Relaxed structures from a DFT study of the reaction O-Mo(NtBu)2(NMe2)* + NH3 → O-Mo(NtBu)2(NH2)* + HNMe2 (co-reactant's ligand exchange; following O-H* + Mo(NtBu)2(NMe2)2 → O-Mo(NtBu)2(NMe2)* + HNMe2; the grafted Mo is bonded to one O of the surface) on α-cristobalite SiO2(101) with 4.9 single silanols per nm²

They can include metastable forms and reference structures, such as a clean host or a free molecule. Learned potentials proposed many of the starting structures, and made any amorphous part.

A slab (C10H42MoN4O64Si32), relaxed in r2SCAN+rVV10 with the first 40 atoms held:
153
Lattice="12.8567 0 0 -2.0524 12.6918 0 0 0 27.5" pbc="T T F"
H 7.08 2.814 6
H 3.353 5.987 6
H -0.375 9.16 6
H 8.755 12.333 6
H 1.73 0.184 6.474
H 10.859 3.357 6.474
H 7.132 6.53 6.474
H 3.405 9.703 6.474
O 5.86 1.102 7.332
O 2.133 4.275 7.332
O 11.262 7.448 7.332
O 7.535 10.621 7.332
Si 6.589 2.542 7.355
Si 2.862 5.715 7.355
Si -0.866 8.888 7.355
Si 8.264 12.061 7.355
Si 2.254 0.295 7.843
O 9.267 0.518 7.773
Si 11.383 3.467 7.843
O 5.539 3.691 7.773
Si 7.656 6.64 7.843
O 1.812 6.864 7.773
Si 3.929 9.813 7.843
O 10.941 10.037 7.773
O 0 2.816 7.898
O 9.129 5.989 7.898
O 5.402 9.162 7.898
O 1.675 12.335 7.898
Si 5.232 0.017 8.345
O 2.383 1.84 8.29
Si 1.505 3.19 8.345
O 11.512 5.013 8.29
Si 10.634 6.363 8.345
O 7.785 8.186 8.29
Si 6.907 9.536 8.345
O 4.058 11.358 8.29
O 7.806 2.577 8.414
O 4.078 5.75 8.414
O 0.351 8.923 8.414
O 9.481 12.096 8.414
Si 9.101 1.721 8.845
O 10.41 2.669 8.867
Si 5.381 4.892 8.851
O 6.681 5.851 8.863
Si 1.65 8.064 8.855
O 2.954 9.017 8.864
Si 10.776 11.239 8.854
O -0.774 12.19 8.866
O 5.249 0.656 9.832
O 1.53 3.803 9.835
O 10.677 7.008 9.819
O 6.947 10.169 9.826
O 8.849 1.156 10.334
O 5.223 4.312 10.351
O 1.461 7.482 10.354
O 10.547 10.69 10.357
O 9.31 5.253 11.209
O 5.532 8.454 11.219
O 1.807 11.624 11.198
Si 4.632 0.356 11.295
O 0.162 2.107 11.315
Si 0.92 3.54 11.302
Si 10.04 6.699 11.262
Si 6.301 9.879 11.27
O 8.978 7.86 11.624
O 5.267 11.059 11.633
O 3.616 1.537 11.724
O -0.119 4.724 11.655
Si 9.416 1.297 11.838
O 10.885 0.641 11.91
Si 5.736 4.5 11.876
Si 1.955 7.661 11.887
Si 11.069 10.823 11.884
O -0.307 10.198 11.999
O 7.217 3.898 12.106
O 3.438 7.055 12.098
O 9.585 2.845 12.289
O 5.83 6.061 12.28
O 2.059 9.218 12.299
Si 1.225 10.605 12.321
O 5.815 0.342 12.4
Si 12.382 1.047 12.368
O 2.113 3.587 12.39
Si 8.769 4.24 12.36
O 11.201 6.732 12.381
Si 4.982 7.431 12.354
O 7.471 9.881 12.387
O -1.689 12.361 12.383
O 8.405 0.518 12.827
Si 3.419 2.723 12.812
O 4.713 3.7 12.831
Si -0.35 5.864 12.792
Si 8.776 9.002 12.754
O 10.063 9.979 12.836
Si 5.093 12.196 12.776
O 0.939 6.848 12.852
O 1.389 11.339 13.732
O 8.998 4.947 13.816
O 5.15 8.132 13.82
O 12.421 1.675 13.871
H 12.089 2.574 13.969
H 9.916 4.956 14.127
H 6.059 8.215 14.141
O -0.723 5.182 14.206
O 8.442 8.294 14.185
O 4.974 11.516 14.245
O 3.095 2.202 14.301
H 8.714 7.373 14.277
H 4.601 10.628 14.278
H 3.637 1.55 14.812
H 0.002 4.732 14.774
H 6.813 1.232 15.148
H 2.907 8.008 15.096
H 5.694 2.607 15.198
H 1.615 3.24 15.201
Mo 1.465 11.607 15.628
N 1.127 4.005 15.671
H 10.72 10.865 15.743
C 6.278 1.916 15.806
H 1.31 7.739 15.822
H 1.833 4.695 15.9
H -0.74 9.797 15.912
N 4.359 0.428 16.02
C 2.376 7.841 16.034
H 0.221 0.622 16.134
C -1.227 10.681 16.326
N -0.348 11.837 16.259
H 7.014 2.494 16.369
H 4.687 9.297 16.371
N 2.164 10.211 16.393
H 0.762 3.647 16.546
H 2.745 6.908 16.47
H 1.793 1.175 16.743
C 1.08 0.354 16.761
C 5.383 1.131 16.773
H 4.68 12.146 16.913
C 2.636 8.998 17.007
H 4.026 2.789 17.126
C 4.136 9.11 17.294
H -1.518 10.467 17.363
C 6.225 0.148 17.583
C 4.648 2.103 17.706
H 4.505 8.18 17.731
H 0.728 0.206 17.791
H 4.335 9.926 17.989
H 0.794 8.691 18.109
H 6.974 0.686 18.168
H 5.368 2.69 18.28
C 1.862 8.784 18.312
H 3.538 12.268 18.264
H 4.01 1.554 18.402
H 2.204 7.874 18.81
H 2.015 9.628 18.986

A slab (C10H42MoN4O64Si32), relaxed in r2SCAN+rVV10 with the first 40 atoms held:
153
Lattice="12.8567 0 0 -2.0524 12.6918 0 0 0 27.5" pbc="T T F"
H 7.08 2.814 6
H 3.353 5.987 6
H -0.375 9.16 6
H 8.755 12.333 6
H 1.73 0.184 6.474
H 10.859 3.357 6.474
H 7.132 6.53 6.474
H 3.405 9.703 6.474
O 5.86 1.102 7.332
O 2.133 4.275 7.332
O 11.262 7.448 7.332
O 7.535 10.621 7.332
Si 6.589 2.542 7.355
Si 2.862 5.715 7.355
Si -0.866 8.888 7.355
Si 8.264 12.061 7.355
Si 2.254 0.295 7.843
O 9.267 0.518 7.773
Si 11.383 3.467 7.843
O 5.539 3.691 7.773
Si 7.656 6.64 7.843
O 1.812 6.864 7.773
Si 3.929 9.813 7.843
O 10.941 10.037 7.773
O 0 2.816 7.898
O 9.129 5.989 7.898
O 5.402 9.162 7.898
O 1.675 12.335 7.898
Si 5.232 0.017 8.345
O 2.383 1.84 8.29
Si 1.505 3.19 8.345
O 11.512 5.013 8.29
Si 10.634 6.363 8.345
O 7.785 8.186 8.29
Si 6.907 9.536 8.345
O 4.058 11.358 8.29
O 7.806 2.577 8.414
O 4.078 5.75 8.414
O 0.351 8.923 8.414
O 9.481 12.096 8.414
Si 10.776 11.239 8.844
Si 9.108 1.721 8.853
O 10.408 2.679 8.862
Si 5.377 4.889 8.854
O 6.679 5.847 8.864
Si 1.649 8.065 8.852
O 2.954 9.017 8.865
O -0.774 12.189 8.866
O 5.25 0.665 9.823
O 1.538 3.843 9.816
O 10.678 7.003 9.824
O 6.918 10.152 9.84
O 5.187 4.298 10.346
O 1.443 7.49 10.349
O 10.529 10.661 10.332
O 8.951 1.155 10.358
O 0.133 2.135 11.222
O 9.214 5.331 11.215
O 1.814 11.64 11.209
Si 4.613 0.385 11.28
Si 0.895 3.565 11.261
Si 10.009 6.74 11.26
O 5.513 8.51 11.332
Si 6.301 9.926 11.314
O -0.142 4.754 11.615
O 8.997 7.946 11.607
O 3.573 1.564 11.659
O 5.311 11.142 11.68
Si 11.091 10.844 11.834
Si 9.443 1.369 11.888
Si 5.673 4.492 11.879
Si 1.942 7.68 11.877
O -0.298 10.194 11.955
O 10.916 0.759 12.141
O 7.156 3.893 12.105
O 3.406 7.042 12.08
O -1.631 12.398 12.247
O 9.558 2.938 12.267
O 5.785 6.057 12.255
O 2.051 9.23 12.302
Si 1.223 10.624 12.331
O 5.79 0.421 12.387
Si 12.473 1.102 12.366
O 2.058 3.596 12.376
Si 8.692 4.295 12.354
O 11.164 6.742 12.396
Si 4.941 7.427 12.398
O 7.494 9.933 12.411
O 8.395 0.603 12.842
Si 3.356 2.711 12.788
O 4.648 3.691 12.84
Si -0.369 5.882 12.75
O 0.891 6.897 12.843
Si 8.808 9.063 12.764
O 10.093 10.053 12.844
Si 5.072 12.294 12.797
O 1.339 11.342 13.748
O -0.121 1.78 13.826
O 8.888 5.011 13.812
O 5.037 8.007 13.908
H 0.809 1.792 14.107
O 2.944 2.09 14.221
H 9.785 4.966 14.169
O -0.697 5.178 14.185
H 8.66 7.378 14.218
O 8.571 8.339 14.201
H 5.881 8.355 14.212
H -0.341 4.293 14.324
O 4.883 11.648 14.27
H 0.258 8.733 14.419
H -1.096 9.633 14.481
H 3.471 1.402 14.719
H 4.01 11.752 14.67
N -0.259 9.384 15.004
H 6.578 1.416 15.113
H 5.327 2.667 15.231
H 2.785 7.937 15.256
Mo 1.282 11.408 15.702
C 5.961 1.992 15.805
H -0.576 8.846 15.802
N 4.216 0.268 15.896
H 4.652 9.568 15.994
H 1.696 1.171 16.225
C 2.513 7.801 16.303
H 6.628 2.598 16.422
H 1.447 7.58 16.374
H 0.097 0.447 16.454
N 2.139 10.168 16.552
C 5.13 1.066 16.702
H 3.066 6.941 16.688
N -0.337 11.822 16.731
C 1.131 0.457 16.82
H 4.659 12.287 16.868
C 4.375 9.32 17.018
H 3.595 2.562 17.072
C 2.869 9.056 17.111
H 10.806 10.671 17.184
H 4.921 8.425 17.323
C 6.06 0.176 17.523
C 4.266 1.919 17.644
C -1.047 10.884 17.577
H -0.499 9.95 17.668
H 4.665 10.142 17.671
H 1.116 0.809 17.861
H 3.43 12.179 18.141
H 6.688 0.789 18.173
H 3.668 1.277 18.294
H 4.906 2.55 18.265
H 1.383 8.669 18.649
C 2.449 8.887 18.575
H -1.172 11.301 18.586
H 3.002 8.061 19.026
H 2.658 9.796 19.139

A slab (C10H42MoN4O64Si32), relaxed in r2SCAN+rVV10 with the first 40 atoms held:
153
Lattice="12.8567 0 0 -2.0524 12.6918 0 0 0 27.5" pbc="T T F"
H 7.08 2.814 6
H 3.353 5.987 6
H -0.375 9.16 6
H 8.755 12.333 6
H 1.73 0.184 6.474
H 10.859 3.357 6.474
H 7.132 6.53 6.474
H 3.405 9.703 6.474
O 5.86 1.102 7.332
O 2.133 4.275 7.332
O 11.262 7.448 7.332
O 7.535 10.621 7.332
Si 6.589 2.542 7.355
Si 2.862 5.715 7.355
Si -0.866 8.888 7.355
Si 8.264 12.061 7.355
Si 2.254 0.295 7.843
O 9.267 0.518 7.773
Si 11.383 3.467 7.843
O 5.539 3.691 7.773
Si 7.656 6.64 7.843
O 1.812 6.864 7.773
Si 3.929 9.813 7.843
O 10.941 10.037 7.773
O 0 2.816 7.898
O 9.129 5.989 7.898
O 5.402 9.162 7.898
O 1.675 12.335 7.898
Si 5.232 0.017 8.345
O 2.383 1.84 8.29
Si 1.505 3.19 8.345
O 11.512 5.013 8.29
Si 10.634 6.363 8.345
O 7.785 8.186 8.29
Si 6.907 9.536 8.345
O 4.058 11.358 8.29
O 7.806 2.577 8.414
O 4.078 5.75 8.414
O 0.351 8.923 8.414
O 9.481 12.096 8.414
Si 5.372 4.889 8.85
Si 1.651 8.065 8.849
Si 10.777 11.239 8.845
Si 9.107 1.721 8.853
O 10.408 2.679 8.863
O 6.68 5.84 8.867
O 2.955 9.019 8.864
O -0.774 12.189 8.866
O 5.263 0.669 9.822
O 1.534 3.85 9.812
O 10.686 6.973 9.838
O 6.928 10.152 9.839
O 5.132 4.291 10.331
O 1.463 7.485 10.345
O 10.537 10.666 10.337
O 8.948 1.166 10.363
O 0.16 2.128 11.221
O 1.836 11.625 11.183
Si 4.634 0.367 11.278
Si 0.914 3.562 11.265
O 9.237 5.325 11.282
Si 10.058 6.721 11.297
O 5.585 8.458 11.326
Si 6.33 9.896 11.316
O -0.125 4.74 11.647
O 9.052 7.935 11.635
O 3.589 1.531 11.677
O 5.309 11.083 11.692
Si 5.668 4.444 11.848
Si -1.742 10.846 11.833
Si 9.447 1.35 11.894
Si 1.983 7.68 11.864
O -0.275 10.192 11.94
O 7.148 3.803 11.964
O 10.931 0.757 12.117
O 3.449 7.04 12.061
O 9.532 2.908 12.334
Si 8.648 4.258 12.34
O 5.813 5.999 12.256
O 2.093 9.232 12.284
Si 1.25 10.616 12.312
O -1.612 12.398 12.255
O 5.814 0.381 12.383
Si 12.485 1.1 12.361
O 2.096 3.588 12.358
O 11.214 6.715 12.427
Si 4.99 7.385 12.389
O 7.532 9.93 12.404
O 8.422 0.545 12.841
Si 3.368 2.687 12.795
O 4.677 3.646 12.847
Si -0.303 5.872 12.792
O 0.935 6.917 12.837
Si 8.843 9.064 12.775
Si 5.09 12.249 12.8
O 10.128 10.054 12.855
O 1.374 11.336 13.728
O -0.142 1.786 13.823
O 8.734 5.017 13.788
O 5.097 7.968 13.899
H 0.784 1.835 14.114
O 2.932 2.084 14.228
H 5.961 8.261 14.208
O 8.579 8.352 14.215
H -0.52 4.245 14.295
O -0.441 5.204 14.26
H 8.787 7.411 14.261
H 0.285 8.707 14.325
O 4.924 11.641 14.292
H -1.078 9.588 14.432
H 8.576 4.487 14.572
H 4.022 11.511 14.606
H 3.431 1.382 14.735
N -0.231 9.337 14.935
H 6.498 1.355 15.136
H 2.783 7.902 15.234
H 5.281 2.642 15.272
H -0.528 8.769 15.72
Mo 1.249 11.373 15.683
C 5.904 1.946 15.834
N 4.136 0.25 15.921
H 4.659 9.494 15.997
H 1.649 1.118 16.264
H 1.43 7.549 16.334
C 2.497 7.769 16.278
H 0.042 0.394 16.422
H 6.588 2.528 16.459
N 2.134 10.141 16.518
C 5.056 1.033 16.731
H 3.043 6.908 16.671
N -0.405 11.747 16.674
C 1.068 0.38 16.812
H 4.566 12.237 16.891
C 4.356 9.275 17.021
H 10.729 10.564 17
H 3.541 2.549 17.097
C 2.847 9.024 17.09
H 4.888 8.381 17.355
C 5.975 0.13 17.55
H -0.597 9.845 17.548
C -1.149 10.776 17.453
C 4.202 1.898 17.67
H 4.642 10.108 17.661
H 1.029 0.682 17.869
H 6.61 0.733 18.204
H 3.336 12.137 18.164
H 3.594 1.264 18.319
H 4.848 2.52 18.294
C 2.404 8.861 18.547
H -1.333 11.162 18.465
H 1.334 8.656 18.605
H 2.941 8.029 19.008
H 2.615 9.769 19.113

A slab (C10H42MoN4O64Si32), relaxed in r2SCAN+rVV10 with the first 40 atoms held:
153
Lattice="12.8567 0 0 -2.0524 12.6918 0 0 0 27.5" pbc="T T F"
H 7.08 2.814 6
H 3.353 5.987 6
H -0.375 9.16 6
H 8.755 12.333 6
H 1.73 0.184 6.474
H 10.859 3.357 6.474
H 7.132 6.53 6.474
H 3.405 9.703 6.474
O 5.86 1.102 7.332
O 2.133 4.275 7.332
O 11.262 7.448 7.332
O 7.535 10.621 7.332
Si 6.589 2.542 7.355
Si 2.862 5.715 7.355
Si -0.866 8.888 7.355
Si 8.264 12.061 7.355
Si 2.254 0.294 7.843
O 9.266 0.518 7.774
Si 11.383 3.467 7.843
O 5.539 3.691 7.774
Si 7.656 6.64 7.843
O 1.812 6.864 7.774
Si 3.929 9.813 7.843
O 10.942 10.037 7.774
O 0 2.816 7.898
O 9.129 5.989 7.898
O 5.402 9.162 7.898
O 1.675 12.335 7.898
Si 5.232 0.017 8.345
O 2.383 1.84 8.29
Si 1.505 3.19 8.345
O 11.512 5.013 8.29
Si 10.634 6.363 8.345
O 7.785 8.186 8.29
Si 6.907 9.536 8.345
O 4.058 11.358 8.29
O 7.806 2.577 8.414
O 4.078 5.75 8.414
O 0.351 8.923 8.414
O 9.48 12.096 8.414
Si 9.109 1.72 8.855
O 10.407 2.679 8.863
Si 5.379 4.892 8.85
O 6.68 5.849 8.863
Si 1.65 8.065 8.853
O 2.953 9.02 8.864
Si 10.776 11.237 8.85
O -0.775 12.19 8.866
O 5.232 0.647 9.832
O 1.518 3.829 9.824
O 10.673 7.009 9.82
O 6.916 10.188 9.821
O 5.204 4.31 10.347
O 1.462 7.486 10.35
O 10.541 10.654 10.337
O 8.953 1.155 10.363
O 9.205 5.335 11.208
Si 9.989 6.751 11.248
O 5.454 8.539 11.238
Si 4.585 0.435 11.298
O 0.111 2.144 11.271
Si 0.868 3.577 11.274
Si 6.252 9.949 11.268
O 1.739 11.716 11.301
O 3.596 1.665 11.638
O -0.168 4.775 11.609
O 8.954 7.945 11.572
O 5.249 11.159 11.629
Si 9.433 1.375 11.897
Si 5.677 4.545 11.877
Si 1.935 7.706 11.884
Si 11.064 10.825 11.859
O -0.326 10.181 12.011
O 3.403 7.08 12.133
O 10.897 0.766 12.178
O 7.147 3.929 12.152
O 5.805 6.118 12.217
O 9.539 2.944 12.272
O 2.057 9.268 12.261
O -1.661 12.382 12.262
O 5.78 0.452 12.391
Si 12.461 1.092 12.405
O 2.027 3.632 12.393
Si 8.695 4.313 12.363
O 11.136 6.764 12.39
Si 4.947 7.479 12.359
O 7.429 9.946 12.378
Si 1.189 10.635 12.383
Si -0.387 5.913 12.74
Si 8.734 9.063 12.722
O 8.366 0.616 12.844
Si 3.352 2.787 12.794
O 4.635 3.787 12.846
O 0.876 6.918 12.829
O 10.021 10.037 12.825
Si 5.055 12.298 12.767
O 8.92 5.03 13.818
O 5.146 8.133 13.835
O 1.323 11.268 13.847
O -0.123 1.736 13.877
H 9.829 4.998 14.149
H 6.058 8.263 14.128
O 8.398 8.32 14.136
H 0.793 1.693 14.194
O 3.043 2.141 14.233
O -0.728 5.217 14.177
H 8.633 7.385 14.203
H 4.344 10.873 14.337
O 4.904 11.651 14.251
H -0.303 4.374 14.368
H 6.023 2.137 14.561
H 3.865 1.843 14.732
H 10.986 8.27 14.75
H 5.818 0.676 15.248
H 3.148 7.286 15.247
H -0.191 7.971 15.22
N 5.489 1.637 15.267
H 9.914 10.371 15.41
C -1.117 8.455 15.522
N -0.921 9.886 15.691
Mo 0.84 10.693 15.656
H 4.597 9.185 16.051
C 10.721 10.557 16.125
H 5.75 2.034 16.162
H 1.751 6.767 16.209
N 1.921 9.438 16.205
H 10.882 11.63 16.198
C 2.76 7.18 16.26
H 11.387 7.997 16.457
H 3.396 6.477 16.804
N 0.737 12.056 16.752
H 3.268 1.998 16.993
C 2.748 8.54 16.971
C 4.168 9.109 17.05
H 10.399 10.174 17.104
H 1.585 1.644 17.381
H 4.159 10.099 17.509
H 4.805 8.451 17.646
H 5.102 0.333 17.696
C 2.611 1.56 17.744
C 2.967 0.089 17.985
H 1.127 8.029 18.315
C 2.154 8.394 18.376
C 2.365 12.653 18.459
H 2.701 2.13 18.671
H 2.608 11.608 18.651
H -1.065 12.258 18.7
H 2.148 9.356 18.891
H 2.741 7.687 18.965
C -0.03 12.179 19.033
H 0.203 11.124 19.188
H 4.572 0.532 19.378
H 2.123 0.015 19.985

A slab (C8H35MoN3O64Si32), relaxed in r2SCAN+rVV10 with the first 40 atoms held:
143
Lattice="12.8567 0 0 -2.0524 12.6918 0 0 0 27.5" pbc="T T F"
H 7.08 2.814 6
H 3.353 5.987 6
H -0.375 9.16 6
H 8.755 12.333 6
H 1.73 0.184 6.474
H 10.859 3.357 6.474
H 7.132 6.53 6.474
H 3.405 9.703 6.474
O 5.86 1.102 7.332
O 2.133 4.275 7.332
O 11.262 7.448 7.332
O 7.535 10.621 7.332
Si 6.589 2.542 7.355
Si 2.862 5.715 7.355
Si -0.866 8.888 7.355
Si 8.264 12.061 7.355
Si 2.254 0.295 7.843
O 9.267 0.518 7.773
Si 11.383 3.467 7.843
O 5.539 3.691 7.773
Si 7.656 6.64 7.843
O 1.812 6.864 7.773
Si 3.929 9.813 7.843
O 10.941 10.037 7.773
O 0 2.816 7.898
O 9.129 5.989 7.898
O 5.402 9.162 7.898
O 1.675 12.335 7.898
Si 5.232 0.017 8.345
O 2.383 1.84 8.29
Si 1.505 3.19 8.345
O 11.512 5.013 8.29
Si 10.634 6.363 8.345
O 7.785 8.186 8.29
Si 6.907 9.536 8.345
O 4.058 11.358 8.29
O 7.806 2.577 8.414
O 4.078 5.75 8.414
O 0.351 8.923 8.414
O 9.481 12.096 8.414
Si 10.774 11.237 8.849
Si 9.108 1.72 8.854
O 10.407 2.678 8.863
Si 5.378 4.892 8.854
O 6.681 5.847 8.864
Si 1.65 8.066 8.854
O 2.954 9.019 8.864
O -0.775 12.187 8.866
O 5.238 0.651 9.835
O 1.523 3.835 9.819
O 10.668 7 9.825
O 6.942 10.172 9.823
O 10.52 10.659 10.334
O 8.944 1.152 10.358
O 5.19 4.328 10.359
O 1.461 7.499 10.357
O 0.112 2.126 11.236
O 9.214 5.317 11.221
O 5.49 8.492 11.224
O 1.754 11.658 11.219
Si 4.597 0.381 11.296
Si 0.868 3.56 11.26
Si 9.995 6.735 11.26
Si 6.273 9.912 11.26
O -0.171 4.75 11.606
O 8.967 7.931 11.598
O 5.251 11.112 11.593
O 3.591 1.584 11.691
Si 9.413 1.354 11.897
Si 5.665 4.527 11.895
Si 1.925 7.697 11.896
Si 11.047 10.828 11.854
O -0.342 10.178 11.977
O 7.14 3.922 12.137
O 3.404 7.096 12.14
O 10.888 0.756 12.163
O 9.518 2.918 12.289
O 5.778 6.091 12.288
O 2.029 9.254 12.31
Si 1.171 10.626 12.33
O -1.667 12.384 12.26
O 5.77 0.363 12.409
Si 12.448 1.093 12.382
O 2.037 3.603 12.369
Si 8.687 4.296 12.372
O 11.148 6.746 12.396
Si 4.951 7.473 12.369
O 7.432 9.922 12.388
Si -0.386 5.882 12.745
Si 8.745 9.053 12.747
O 8.354 0.568 12.826
Si 3.345 2.747 12.797
O 4.627 3.739 12.85
O 0.883 6.88 12.83
O 10.023 10.041 12.835
Si 5.06 12.223 12.761
O 1.273 11.359 13.749
O -0.138 1.776 13.84
O 8.907 5.012 13.826
O 5.154 8.19 13.825
H 0.791 1.779 14.122
H 6.067 8.225 14.146
O 2.934 2.16 14.246
H 9.813 4.97 14.164
O -0.722 5.166 14.173
H 8.686 7.398 14.25
O 8.405 8.317 14.162
H 4.757 10.544 14.188
O 4.932 11.492 14.204
H -0.359 4.284 14.312
H 3.522 1.572 14.79
H 6.773 1.302 15.033
H 5.639 2.664 15.103
H 2.825 8.14 15.052
Mo 1.377 11.674 15.632
C 6.24 1.977 15.701
H 1.223 7.846 15.753
N 4.34 0.472 15.942
C 2.287 7.936 15.977
H 6.978 2.564 16.252
H 2.642 6.983 16.377
H 4.571 9.444 16.354
N 2.021 10.281 16.424
N -0.393 11.988 16.373
H 1.311 0.215 16.605
C 5.369 1.184 16.682
H -0.968 11.27 16.788
H 4.672 12.201 16.793
C 2.535 9.058 16.992
H 4.016 2.84 17.066
C 4.033 9.199 17.27
C 6.231 0.204 17.473
C 4.645 2.149 17.63
H 4.424 8.256 17.657
H 6.992 0.744 18.04
H 4.22 9.983 18.004
H 0.704 8.691 18.096
H 5.374 2.729 18.2
H 3.561 12.326 18.17
H 4.016 1.594 18.329
C 1.773 8.786 18.293
H 2.127 7.857 18.743
H 1.926 9.6 19.003

A slab (C8H35MoN3O64Si32), relaxed in r2SCAN+rVV10 with the first 40 atoms held:
143
Lattice="12.8567 0 0 -2.0524 12.6918 0 0 0 27.5" pbc="T T F"
H 7.08 2.814 6
H 3.353 5.987 6
H -0.375 9.16 6
H 8.755 12.333 6
H 1.73 0.184 6.474
H 10.859 3.357 6.474
H 7.132 6.53 6.474
H 3.405 9.703 6.474
O 5.86 1.102 7.332
O 2.133 4.275 7.332
O 11.262 7.448 7.332
O 7.535 10.621 7.332
Si 6.589 2.542 7.355
Si 2.862 5.715 7.355
Si -0.866 8.888 7.355
Si 8.264 12.061 7.355
Si 2.254 0.295 7.843
O 9.267 0.518 7.773
Si 11.383 3.467 7.843
O 5.539 3.691 7.773
Si 7.656 6.64 7.843
O 1.812 6.864 7.773
Si 3.929 9.813 7.843
O 10.941 10.037 7.773
O 0 2.816 7.898
O 9.129 5.989 7.898
O 5.402 9.162 7.898
O 1.675 12.335 7.898
Si 5.232 0.017 8.345
O 2.383 1.84 8.29
Si 1.505 3.19 8.345
O 11.512 5.013 8.29
Si 10.634 6.363 8.345
O 7.785 8.186 8.29
Si 6.907 9.536 8.345
O 4.058 11.358 8.29
O 7.806 2.577 8.414
O 4.078 5.75 8.414
O 0.351 8.923 8.414
O 9.481 12.096 8.414
Si 10.775 11.237 8.848
Si 9.109 1.72 8.854
O 10.407 2.679 8.863
Si 5.377 4.891 8.855
O 6.681 5.846 8.864
Si 1.65 8.065 8.852
O 2.954 9.018 8.865
O -0.775 12.188 8.866
O 5.241 0.654 9.833
O 1.521 3.843 9.814
O 10.671 7.002 9.824
O 6.935 10.169 9.826
O 10.522 10.659 10.334
O 8.954 1.151 10.359
O 5.188 4.323 10.359
O 1.453 7.492 10.351
O 0.127 2.126 11.234
O 9.219 5.319 11.219
O 5.503 8.485 11.241
O 1.772 11.647 11.209
Si 4.606 0.375 11.294
Si 0.874 3.564 11.257
Si 10.001 6.737 11.26
Si 6.28 9.909 11.272
O -0.169 4.746 11.613
O 8.975 7.932 11.603
O 5.258 11.105 11.62
O 3.59 1.568 11.696
Si 9.427 1.358 11.896
Si 5.671 4.515 11.894
Si 1.931 7.683 11.886
Si 11.058 10.828 11.85
O -0.331 10.174 11.966
O 7.149 3.913 12.125
O 3.408 7.075 12.112
O 10.902 0.76 12.169
O 9.533 2.924 12.284
O 5.781 6.077 12.293
O 2.04 9.24 12.3
Si 1.185 10.613 12.316
O -1.653 12.384 12.255
O 5.779 0.364 12.407
Si 12.464 1.093 12.381
O 2.053 3.613 12.354
Si 8.692 4.296 12.366
O 11.155 6.747 12.395
Si 4.949 7.457 12.371
O 7.447 9.923 12.392
Si -0.382 5.881 12.749
O 8.366 0.578 12.828
Si 3.347 2.741 12.792
O 0.892 6.874 12.831
Si 8.76 9.054 12.753
O 10.038 10.043 12.837
Si 5.073 12.233 12.773
O 4.64 3.716 12.852
O 1.302 11.342 13.735
O -0.109 1.776 13.838
O 8.905 5.01 13.822
O 5.12 8.158 13.835
H 0.832 1.826 14.08
O 2.897 2.164 14.234
H 9.808 4.968 14.166
O -0.718 5.172 14.179
H 6.025 8.226 14.167
O 8.436 8.324 14.173
O 4.96 11.54 14.235
H -0.354 4.29 14.321
H 8.696 7.398 14.251
H 4.672 10.622 14.257
H 3.443 1.556 14.8
H 6.483 1.364 15.113
H 5.386 2.733 15.371
H 1.596 7.794 15.504
Mo 1.138 11.669 15.61
C 5.995 1.977 15.87
H 3.84 8.84 15.913
N 4.129 0.428 16.004
N -0.706 12.038 16.098
H 0.959 0.275 16.193
H 6.767 2.489 16.448
H -1.353 11.342 16.438
N 1.628 10.267 16.491
C 1.374 7.878 16.569
H 0.294 7.974 16.69
C 5.143 1.102 16.798
H 4.501 12.161 16.768
C 3.607 8.952 16.973
H 1.7 6.961 17.064
C 2.096 9.087 17.176
H 3.757 2.69 17.313
H 4.128 9.825 17.364
C 6.028 0.078 17.505
H 3.971 8.064 17.495
C 4.411 1.979 17.82
H 6.765 0.586 18.13
H 3.37 12.118 18.137
H 5.133 2.538 18.419
H 3.805 1.362 18.486
C 1.759 9.225 18.663
H 0.685 9.351 18.801
H 2.268 10.088 19.093
H 2.077 8.329 19.201
